Relaxed crystal structures

Mn2CoGeN (P4/mmm), relaxed in r2SCAN:
{"group": "P4/mmm", "cell": {"a": 3.975, "c": 3.827}, "sites": [["N", "1a", 0, 0, 0], ["Mn", "2f", 0, 0.5, 0], ["Co", "1b", 0, 0, 0.5], ["Ge", "1d", 0.5, 0.5, 0.5]]}

Mn2CoGeC (P4/mmm), relaxed in r2SCAN:
{"group": "P4/mmm", "cell": {"a": 3.98, "c": 3.802}, "sites": [["C", "1a", 0, 0, 0], ["Mn", "2f", 0, 0.5, 0], ["Co", "1b", 0, 0, 0.5], ["Ge", "1d", 0.5, 0.5, 0.5]]}

V2CoGeSb (P-6m2), relaxed in r2SCAN:
{"group": "P-6m2", "cell": {"a": 4.104, "c": 5.465}, "sites": [["V", "2g", 0, 0, 0.2421], ["Co", "1c", "1/3", "2/3", 0], ["Ge", "1e", "2/3", "1/3", 0], ["Sb", "1d", "1/3", "2/3", 0.5]]}

YMn2Co2Ga2Ge2 (I4mm), relaxed in r2SCAN:
{"group": "I4mm", "cell": {"a": 4.082, "c": 16.604}, "sites": [["Mn", "4b", 0, 0.5, 0], ["Ge", "2a", 0, 0, 0.0896], ["Y", "2a", 0, 0, 0.6742], ["Ge", "2a", 0, 0, 0.2407], ["Co", "4b", 0, 0.5, 0.3132], ["Ga", "2a", 0, 0, 0.4019], ["Ga", "2a", 0, 0, 0.8891]]}
